Relaxed point defects in Lu2Zr2O7 (C2/m)

Each is one defect in a periodic cell, named by the atoms that it adds and removes. Nearby atoms may have rearranged, and its site needn't be the most stable one. Unless it was free, the lattice is the bulk crystal's, which may come from another functional.

One interstitial Na atom (Lu12NaO42Zr12, atomic moments summing to 0.5 μB), loosely relaxed in r2SCAN:
67
Lattice="-0.978 9.2741 5.4508 -0.978 -9.2741 5.4508 10.2846 4.637 0.0316" pbc="T T T"
O 4.88 2.997 1.011
O 1.399 1.708 1.121
O 3.564 0.071 1.475
O 7.003 4.626 1.48
Zr 4.83 4.627 2.11
Zr 1.373 0.058 2.193
O 6.369 0.053 2.646
O -0.486 -0.12 2.73
O 2.943 4.504 2.697
Zr 1.015 4.553 3.217
Zr 1.117 -4.614 3.308
Zr 4.537 0.015 3.299
Zr 7.946 4.546 3.318
O 6.548 8.476 3.693
O 2.336 0.01 4.018
O 5.702 4.693 4.008
O 9.166 0.013 4.06
O 9.216 9.278 4.055
O 4.217 7.373 4.152
O 4.503 -1.674 4.321
O 1.061 2.901 4.301
O 1.049 -6.272 4.375
O 1.005 -2.974 4.399
O 7.91 -2.991 4.419
O 7.838 2.923 4.44
O 4.526 1.621 4.46
O 1.225 6.086 4.486
O 8.056 6.139 4.471
Na 3.48 4.989 4.76
Lu 6.023 6.668 5.205
Lu 2.477 -7.499 5.432
Lu 2.444 -1.751 5.44
Lu 5.94 12.116 5.444
Lu 5.892 -2.88 5.473
Lu 9.284 -1.731 5.493
Lu 2.488 1.75 5.487
Lu -0.92 2.875 5.481
Lu -0.93 6.389 5.459
Lu 2.426 7.62 5.473
Lu 9.272 1.745 5.562
Lu 5.906 2.882 5.585
O 3.721 3.331 6.347
O 3.846 -3 6.502
O 0.417 7.732 6.469
O 0.43 -1.632 6.573
O 7.193 -1.597 6.612
O 0.509 1.704 6.603
O 3.901 6.419 6.553
O 7.355 7.663 6.575
O 7.371 10.976 6.612
O 7.232 1.651 6.737
O -0.908 -4.649 6.885
O 2.654 -0.014 6.901
O -0.775 4.656 6.92
O 6.037 4.658 6.961
Zr 0.467 0.028 7.656
Zr 3.884 4.807 7.688
Zr 7.287 9.307 7.67
Zr 6.993 -0.053 7.815
O -1.391 0.035 8.232
O 2.037 4.759 8.334
Zr 3.7 -0.133 8.717
Zr 7.01 4.634 8.751
O 1.401 0.044 9.474
O 4.821 4.623 9.511
O 3.632 1.508 9.828
O 6.972 2.949 9.804

One interstitial Na atom (Lu30NaO105Zr30, charge +1), relaxed in r2SCAN:
166
Lattice="-12.7348 0 -5.4929 8.8125 0 -10.8805 4.4063 -13.9111 -5.4403" pbc="T T T"
Zr -1.862 -13.908 -18.521
Zr 1.564 -9.273 -18.532
O -0.629 -9.269 -17.798
O 1.532 -10.927 -17.455
O -1.899 -6.286 -17.461
O -1.899 -12.266 -17.436
O 4.977 -12.294 -17.439
O 1.532 -7.622 -17.446
Lu -3.922 -12.153 -16.353
Lu 2.938 -12.157 -16.366
Lu -0.492 -11.027 -16.359
Lu -0.491 -7.508 -16.359
Lu -3.923 -6.406 -16.368
Lu 2.939 -6.405 -16.352
Lu 9.781 -12.135 -16.316
Lu 6.355 -11.047 -16.335
O 0.917 -12.264 -15.28
O -2.516 -10.922 -15.266
O 4.331 -10.931 -15.259
O -2.515 -7.62 -15.272
O 4.344 -7.632 -15.256
O 0.916 -6.285 -15.259
O 0.917 -3.008 -15.256
O -2.538 -1.645 -15.306
O 7.766 -12.258 -15.225
O 11.19 -10.922 -15.216
O 9.925 -13.892 -14.863
O -0.354 -9.268 -14.919
O 6.498 -9.291 -14.896
O 3.088 -4.658 -14.886
O -3.782 -4.624 -14.949
Zr 0.881 -13.909 -14.199
Zr -2.548 -9.271 -14.185
Zr 4.31 -9.283 -14.163
Zr 0.884 -4.648 -14.162
Zr -2.552 -0.012 -14.191
Zr 7.737 -13.903 -14.137
Zr 11.165 -9.269 -14.135
O -4.409 -9.274 -13.643
O 2.448 -9.269 -13.623
O 9.302 -9.275 -13.6
O 5.876 -4.72 -13.621
O -0.974 -4.645 -13.619
O -4.414 -0.005 -13.642
Zr 4.017 -13.906 -13.09
Zr -6.267 -9.285 -13.091
Zr 0.586 -9.267 -13.088
Zr 7.44 -9.284 -13.063
Zr -2.847 -4.642 -13.109
Zr 0.576 -0.02 -13.1
Zr 3.987 -4.761 -13.047
O 1.829 -13.895 -12.363
O -1.607 -9.273 -12.355
O -5.037 -4.64 -12.368
O -1.597 -0.02 -12.363
O 5.251 -9.292 -12.329
O 1.855 -4.662 -12.326
O 8.663 -4.658 -12.341
O 5.227 -0.015 -12.336
O 7.333 -1.679 -12.057
O -2.869 -12.269 -12.013
O 3.986 -12.261 -12
O -6.302 -10.934 -12.007
O 0.563 -10.921 -12.009
O 7.416 -10.932 -11.967
O -6.301 -7.632 -12.01
O 0.551 -7.628 -11.98
O 7.406 -7.632 -11.973
O 3.956 -6.394 -11.976
O -2.879 -6.287 -12.014
O -2.87 -3 -12.012
O 4.109 -3.042 -12.023
O -6.308 -1.651 -12.004
O 0.582 -1.671 -12.015
Lu -4.897 -12.166 -10.921
Lu 1.972 -12.138 -10.913
Lu -8.323 -11.029 -10.907
Lu -1.472 -11.028 -10.929
Lu 5.393 -11.046 -10.888
Lu 5.397 -7.553 -10.859
Lu -8.317 -7.512 -10.924
Lu -1.478 -7.511 -10.913
Lu -4.898 -6.404 -10.919
Lu 1.945 -6.432 -10.856
Lu -4.896 -2.881 -10.921
Lu 1.974 -2.896 -10.906
Lu 8.804 -2.871 -10.911
Lu -8.332 -1.772 -10.92
Lu -1.462 -1.773 -10.921
Lu 5.369 -1.736 -10.783
O -6.924 -12.269 -9.827
O 6.774 -12.29 -9.786
O -0.039 -12.232 -9.823
O 3.379 -10.959 -9.78
O -3.495 -10.93 -9.833
O -3.492 -7.624 -9.821
O 3.363 -7.642 -9.761
O -6.916 -6.279 -9.828
O -0.092 -6.273 -9.8
O 6.784 -6.275 -9.791
O -6.92 -2.994 -9.825
O -0.035 -2.984 -9.826
O 6.816 -2.953 -9.777
O -3.486 -1.647 -9.841
O 3.357 -1.648 -9.806
O -8.189 -9.273 -9.482
O -1.336 -9.28 -9.479
O -4.749 -4.639 -9.471
O 2.099 -4.643 -9.452
O -8.197 -0.017 -9.478
O -1.325 -0.007 -9.478
O 5.529 -9.296 -9.433
Zr -0.113 -13.856 -8.726
Zr -3.531 -9.283 -8.746
Zr 3.336 -9.302 -8.692
Zr -6.945 -4.637 -8.73
Zr -0.099 -4.623 -8.718
Zr 6.767 -4.624 -8.705
O -5.387 -9.273 -8.194
O 1.469 -9.308 -8.171
O -8.817 -4.639 -8.217
O 4.897 -4.58 -8.184
O -5.379 -0.002 -8.198
O 1.47 -0.001 -8.175
O -1.944 -4.522 -8.119
Zr -0.399 -9.302 -7.652
Zr -10.675 -4.649 -7.677
Zr 3.056 -13.851 -7.62
Zr -3.823 -4.617 -7.639
Zr 3.039 -4.633 -7.622
Zr -7.241 -0.011 -7.649
O -2.592 -9.297 -6.911
O 4.274 -9.281 -6.865
O -6.01 -4.625 -6.889
O 0.846 -4.648 -6.891
O -9.422 -0.021 -6.917
O 4.266 -0.005 -6.868
O -0.442 -10.957 -6.563
O -0.427 -7.64 -6.587
O -3.837 -6.27 -6.554
O -10.713 -3.009 -6.583
O -3.888 -2.943 -6.571
O 2.979 -12.223 -6.528
O 3.02 -6.289 -6.545
O 2.983 -2.991 -6.519
O -7.254 -1.644 -6.534
O -0.413 -1.649 -6.538
Lu -2.429 -1.74 -5.563
Lu -2.457 -7.553 -5.485
Lu 0.995 -6.437 -5.488
Lu -9.302 -1.781 -5.482
Lu -5.861 -2.87 -5.433
Lu 0.968 -2.9 -5.44
O 2.389 -7.628 -4.357
O -1.011 -6.405 -4.362
O -1.161 -3.046 -4.325
O -4.388 -1.686 -4.28
O 2.359 -1.669 -4.335
O 1.088 -4.665 -4.019
O -9.183 -0.021 -4.044
O -2.282 -0.02 -4.009
Zr -1.043 -4.767 -3.3
Zr 2.365 -0.019 -3.247
O -6.399 -0.022 -2.874
Na -2.924 -2.521 -2.731
O 0.532 -0.023 -2.582

One interstitial Cu atom (CuLu12O42Zr12, charge +3), loosely relaxed in r2SCAN:
67
Lattice="-0.978 9.2741 5.4508 -0.978 -9.2741 5.4508 10.2846 4.637 0.0316" pbc="T T T"
O 4.865 2.923 0.891
O 1.26 1.665 1.181
O 3.487 0.018 1.505
O 7.007 4.592 1.473
Zr 4.774 4.559 2.093
Zr 1.313 -0.026 2.255
O 2.839 4.457 2.352
O 6.345 0.163 2.713
O -0.487 -0.229 2.949
Zr 1.083 -4.686 3.216
Zr 1.104 4.662 3.234
Zr 4.495 0.066 3.294
Zr 7.908 4.62 3.333
O 9.18 0.045 4.005
O 5.684 4.663 3.951
O 9.229 9.235 4.04
O 2.301 0.022 4.071
O 1.138 -3.008 4.294
O 4.36 1.786 4.301
O 1.123 6.285 4.329
O 0.948 -6.305 4.357
O 7.89 -2.946 4.375
O 4.519 -1.569 4.416
O 1.124 3.08 4.425
O 7.885 6.306 4.35
O 4.395 7.488 4.391
O 7.859 2.997 4.57
Lu -0.793 -2.814 5.304
Lu 5.823 2.959 5.33
Lu 2.504 -1.775 5.45
Lu 5.873 -2.877 5.482
Lu 9.249 -1.715 5.455
Lu 2.427 1.749 5.469
Lu -0.968 2.86 5.464
Lu 5.893 6.392 5.49
Lu 9.306 11.04 5.451
Lu 5.947 12.177 5.482
Lu 2.222 -7.475 5.593
Lu 2.408 7.495 5.566
O 0.493 -1.64 6.544
O 0.419 1.567 6.517
O 0.383 7.642 6.538
O 7.331 10.939 6.54
O 3.88 -3.013 6.568
O 3.835 6.302 6.643
O 7.279 7.615 6.581
O 7.266 -1.734 6.677
O 6.53 1.562 6.837
O 4.034 2.821 6.784
O -1.04 -4.439 6.863
O 2.661 -0.06 6.95
O -0.845 4.631 6.86
O 6.002 4.648 6.897
Zr 7.238 9.29 7.636
Zr 7.294 -0.116 7.73
Zr 0.395 -0.019 7.66
Zr 3.824 4.672 7.72
Cu 5.063 1.742 7.949
O 1.939 4.427 8.033
O -1.418 -0.057 8.299
O 5.448 0.055 8.634
Zr 6.971 4.685 8.723
Zr 3.389 -0.167 8.802
O 3.815 1.825 9.304
O 1.435 0.112 9.542
O 4.773 4.696 9.496
O 6.878 2.953 9.713

One interstitial Cu atom (CuLu12O42Zr12, charge -1), relaxed in r2SCAN:
67
Lattice="-0.978 9.2741 5.4508 -0.978 -9.2741 5.4508 10.2846 4.637 0.0316" pbc="T T T"
O 1.381 1.553 1.09
O 4.878 2.904 1.274
O 3.584 -0.041 1.478
O 6.952 4.626 1.511
Zr 1.379 -0.076 2.203
Zr 4.579 4.631 2.256
O 6.391 -0.169 2.745
O 9.776 4.498 2.719
Zr 1.309 4.632 3.234
Zr 1.093 -4.641 3.326
Zr 4.531 -0.082 3.314
Zr 7.913 4.592 3.306
O 2.335 -0.02 4.033
O 9.192 0 4.067
O 5.751 4.628 4.107
O 9.219 9.27 4.092
O 0.998 2.867 4.163
O 0.99 6.386 4.185
O 1.045 -6.311 4.385
O 1.054 -2.965 4.378
O 4.448 -1.749 4.381
O 7.9 2.927 4.386
O 7.951 6.246 4.401
O 7.902 -2.962 4.463
O 4.588 1.502 4.498
O 4.584 7.751 4.488
Cu 3.54 4.638 4.809
Lu 2.464 1.805 5.38
Lu -0.921 2.878 5.418
Lu -0.935 6.378 5.441
Lu 2.454 7.47 5.382
Lu 2.454 -7.494 5.543
Lu -0.959 -6.384 5.519
Lu -0.943 -2.88 5.507
Lu 2.458 -1.783 5.54
Lu 5.939 2.852 5.526
Lu 5.949 6.407 5.501
Lu 5.867 -2.881 5.581
Lu 5.879 12.158 5.555
O 0.411 -1.54 6.53
O 3.853 3.069 6.527
O 3.85 6.192 6.507
O 7.253 -1.628 6.643
O 0.52 1.732 6.552
O 0.502 7.548 6.557
O 7.368 7.597 6.589
O 7.281 10.87 6.572
O 3.894 -2.907 6.734
O 7.348 1.725 6.674
O -0.898 -4.634 6.913
O 2.627 0.034 6.93
O -0.79 4.631 6.925
O 6.045 4.647 6.993
O 1.699 -4.638 7.204
Zr 7.322 0.034 7.722
Zr 0.434 0.083 7.653
Zr 3.853 4.637 7.747
Zr 7.286 9.241 7.682
O -1.433 0.15 8.197
O 5.436 0.174 8.262
O 2.012 4.639 8.33
Zr 3.571 0.076 8.771
Zr 7.002 4.673 8.819
O 1.369 0.021 9.49
O 4.802 4.641 9.56
O 3.469 1.749 9.833
O 6.979 3.038 9.919

One interstitial Cu atom (CuLu12O42Zr12, charge -3), relaxed in r2SCAN:
67
Lattice="-0.978 9.2741 5.4508 -0.978 -9.2741 5.4508 10.2846 4.637 0.0316" pbc="T T T"
O 1.374 1.582 1.073
O 4.743 3.113 1.053
O 3.551 0.033 1.47
O 7.016 4.559 1.465
Zr 1.406 -0.07 2.188
Zr 4.582 4.686 2.28
O 9.787 4.495 2.693
O 6.424 -0.166 2.888
Zr 1.435 4.734 3.222
Zr 1.116 -4.666 3.283
Zr 4.504 -0.431 3.265
Zr 7.927 4.517 3.279
O 2.319 -0.094 3.992
O 9.205 -0.028 4.032
O 5.806 4.527 4.049
O 9.132 9.289 4.108
O 1.001 2.94 4.169
O 0.969 6.408 4.203
O 7.914 2.828 4.309
O 1.047 -6.335 4.353
O 1.091 -3.046 4.408
O 7.979 6.179 4.401
O 7.901 -2.975 4.468
O 4.624 1.228 4.494
O 4.324 -1.879 4.613
O 4.603 7.74 4.6
Cu 3.55 4.584 4.825
Lu 2.506 1.761 5.282
Lu 5.854 2.724 5.416
Lu -0.902 2.889 5.39
Lu 5.986 6.34 5.437
Lu -0.941 6.389 5.425
Lu 5.85 12.181 5.443
Lu 2.453 -7.558 5.487
Lu -0.959 -6.389 5.497
Lu -0.934 -2.914 5.476
Lu 2.552 7.35 5.515
Lu 5.893 -2.91 5.628
Lu 2.437 -1.999 5.822
O 3.869 3.099 6.387
O 0.291 -1.467 6.474
O 0.534 1.733 6.525
O 7.345 7.619 6.544
O 7.221 10.881 6.537
O 7.301 -1.633 6.648
O 7.346 1.706 6.632
O 0.501 7.518 6.59
O -0.827 -4.653 6.917
O -0.814 4.646 6.901
O 6.017 4.714 6.945
O 4.141 -2.76 7.047
O 2.588 -0.045 6.954
O 1.78 -3.898 7.177
O 3.75 6.893 7.349
Zr 3.806 4.878 7.56
Zr 7.333 0.039 7.714
Zr 0.408 0.103 7.65
Zr 7.252 9.25 7.657
O 5.434 0.143 8.223
O -1.468 0.209 8.201
O 1.997 4.5 8.181
Zr 3.57 -0.028 8.77
Zr 6.937 4.686 8.778
O 1.369 -0.048 9.473
O 4.785 4.662 9.476
O 3.485 1.627 9.851
O 6.961 3.025 9.86

One interstitial Cu atom (CuLu12O42Zr12, charge -2, atomic moments summing to 0.5 μB), loosely relaxed in r2SCAN:
67
Lattice="-0.978 9.2741 5.4508 -0.978 -9.2741 5.4508 10.2846 4.637 0.0316" pbc="T T T"
O 1.39 1.55 1.089
O 4.748 3.088 1.125
O 3.579 -0.024 1.496
O 6.988 4.596 1.48
Zr 1.395 -0.093 2.212
Zr 4.575 4.723 2.272
O 9.779 4.499 2.701
O 6.423 -0.087 2.885
Zr 1.361 4.729 3.227
Zr 1.108 -4.662 3.3
Zr 4.523 -0.246 3.322
Zr 7.913 4.562 3.298
O 2.312 -0.089 4.042
O 9.209 -0.035 4.05
O 5.778 4.58 4.065
O 9.193 9.289 4.092
O 1.001 2.917 4.181
O 0.957 6.435 4.182
O 7.906 2.877 4.347
O 1.073 -6.33 4.375
O 1.066 -3.018 4.39
O 7.903 -2.994 4.45
O 7.963 6.206 4.422
O 4.556 7.633 4.442
O 4.376 -1.856 4.452
O 4.583 1.342 4.533
Cu 3.478 4.464 4.803
Lu 2.456 1.756 5.35
Lu -0.913 2.887 5.403
Lu -0.939 6.389 5.44
Lu 2.458 -7.559 5.519
Lu -0.954 -6.413 5.501
Lu -0.938 -2.909 5.484
Lu 5.904 2.788 5.468
Lu 5.929 6.376 5.513
Lu 2.529 7.364 5.46
Lu 5.852 12.172 5.498
Lu 5.89 -2.905 5.579
Lu 2.438 -1.912 5.691
O 3.845 3.11 6.429
O 0.325 -1.476 6.473
O 7.286 -1.643 6.627
O 0.513 1.736 6.565
O 7.348 1.695 6.648
O 0.517 7.512 6.593
O 7.328 7.639 6.554
O 7.251 10.896 6.563
O -0.851 -4.671 6.909
O 4.072 -2.776 6.884
O 2.596 -0.007 6.947
O -0.81 4.639 6.914
O 6.034 4.627 6.935
O 4.049 6.691 6.987
O 1.737 -4.005 7.216
Zr 3.838 4.809 7.61
Zr 7.332 0.018 7.713
Zr 0.41 0.083 7.666
Zr 7.269 9.263 7.674
O 5.44 0.127 8.247
O -1.462 0.175 8.204
O 2 4.647 8.213
Zr 3.571 -0.022 8.763
Zr 6.956 4.654 8.782
O 1.368 -0.051 9.497
O 4.773 4.629 9.48
O 3.495 1.607 9.898
O 6.957 3.023 9.89

One interstitial Cu atom (CuLu12O42Zr12, charge +2, atomic moments summing to 0.9 μB), loosely relaxed in r2SCAN:
67
Lattice="-0.978 9.2741 5.4508 -0.978 -9.2741 5.4508 10.2846 4.637 0.0316" pbc="T T T"
O 4.847 2.948 0.962
O 1.329 1.667 1.134
O 3.513 0.015 1.48
O 6.995 4.614 1.477
Zr 4.777 4.591 2.124
Zr 1.334 -0.006 2.226
O 2.86 4.522 2.458
O 6.346 0.127 2.719
O -0.493 -0.112 2.862
Zr 1.065 -4.662 3.236
Zr 1.086 4.656 3.249
Zr 4.493 0.05 3.289
Zr 7.911 4.625 3.327
O 2.303 0.022 4.049
O 9.166 0.029 4.02
O 5.696 4.657 3.976
O 9.204 9.245 4.046
O 0.976 -6.3 4.345
O 1.078 -2.991 4.323
O 4.392 1.749 4.322
O 1.086 6.284 4.347
O 7.897 -2.972 4.365
O 4.503 -1.588 4.401
O 1.102 3.055 4.414
O 7.887 6.292 4.371
O 4.373 7.491 4.389
O 7.876 2.992 4.525
Lu -0.849 -2.842 5.366
Lu 2.48 -1.765 5.448
Lu 5.841 2.936 5.367
Lu 2.299 -7.489 5.526
Lu 5.871 -2.879 5.473
Lu 9.261 -1.737 5.458
Lu 2.441 1.756 5.477
Lu -0.975 2.863 5.462
Lu 5.876 6.399 5.479
Lu 2.413 7.494 5.538
Lu 9.298 11.04 5.462
Lu 5.912 12.164 5.493
O 0.423 1.598 6.532
O 0.384 7.64 6.549
O 3.865 -3.001 6.556
O 7.281 -1.714 6.613
O 0.469 -1.646 6.553
O 3.832 6.298 6.63
O 7.271 7.627 6.572
O 7.32 10.946 6.564
O 3.98 2.851 6.746
O -0.984 -4.506 6.873
O 2.63 -0.045 6.924
O 6.717 1.639 6.859
O -0.85 4.632 6.871
O 5.999 4.657 6.894
Zr 7.236 9.288 7.642
Zr 7.271 -0.107 7.715
Zr 0.395 -0.011 7.654
Zr 3.817 4.658 7.701
Cu 5.127 1.799 7.994
O 1.937 4.524 8.106
O -1.44 -0.047 8.244
O 5.421 -0.126 8.48
Zr 6.959 4.659 8.719
Zr 3.427 -0.161 8.772
O 3.796 1.733 9.446
O 1.4 0.071 9.515
O 4.765 4.674 9.492
O 6.872 2.945 9.741
